Relaxed point defects in Cu2GeSe2S (Cc)

Each is one defect in a periodic cell, named by the atoms that it adds and removes. Nearby atoms may have rearranged, and its site needn't be the most stable one. Unless it was free, the lattice is the bulk crystal's, which may come from another functional.

One Cu vacancy (Cu19Ge10S10Se20), relaxed in r2SCAN:
59
Lattice="8.8506 0 -6.3583 -7.7682 -5.8126 -6.3248 2.1648 0 -25.3662" pbc="T T T"
S 1.143 -4.817 -34.037
Cu 1.02 -4.936 -31.781
Cu 4.426 -2.78 -31.687
Ge 7.872 -1.012 -31.51
Se -3.338 -4.822 -30.78
Se 3.324 -4.813 -30.828
Se 6.665 -2.933 -30.831
Cu 0 -3.01 -28.423
Ge 3.46 -4.808 -28.349
Ge -3.198 -4.75 -28.29
S -1.047 -4.859 -27.654
Se 2.264 -2.887 -27.643
Se 5.523 -0.999 -27.642
Cu -1.169 -4.938 -25.377
Cu 2.219 -2.794 -25.246
Ge 5.669 -1.006 -25.163
Se 1.123 -4.822 -24.463
Se 4.482 -2.935 -24.469
S 1.164 -0.942 -24.503
S 7.812 -0.949 -24.508
Cu 7.693 -0.886 -22.233
Cu 1.031 -0.842 -22.222
Cu -2.203 -3.014 -22.073
Cu 4.44 -3.017 -22.07
Ge 1.226 -4.82 -21.975
S -3.248 -4.873 -21.325
Se 0.063 -2.866 -21.309
Se 3.348 -0.984 -21.301
Cu -3.388 -4.936 -19.053
Cu 0.017 -2.797 -18.912
Ge 3.484 -1.016 -18.826
S 5.622 -0.967 -18.152
Se -1.093 -4.816 -18.123
Se 2.281 -2.939 -18.136
Cu 5.565 -0.895 -15.859
Cu 2.243 -3.026 -15.736
Ge -0.964 -4.803 -15.641
S -5.471 -4.873 -14.984
S 1.173 -4.861 -14.968
Se 4.503 -2.893 -14.968
Se 1.136 -0.998 -14.961
Se 7.852 -1.041 -14.981
Se -2.148 -2.882 -14.929
Cu -5.576 -4.943 -12.709
Cu 1.013 -4.851 -12.685
Cu 4.454 -2.801 -12.568
Cu -2.112 -2.806 -12.524
Ge 1.245 -1.055 -12.471
Ge 7.911 -1.006 -12.537
Se -3.291 -4.821 -11.767
S 3.392 -0.952 -11.82
Se 0.097 -2.895 -11.646
Cu 3.247 -0.958 -9.524
Ge -3.123 -4.816 -9.273
Se 2.168 -2.932 -8.692
Se 5.557 -1.003 -8.628
Se -2.125 -2.929 -5.452
S 1.194 -0.96 -5.481
Cu 1.071 -0.877 -3.209
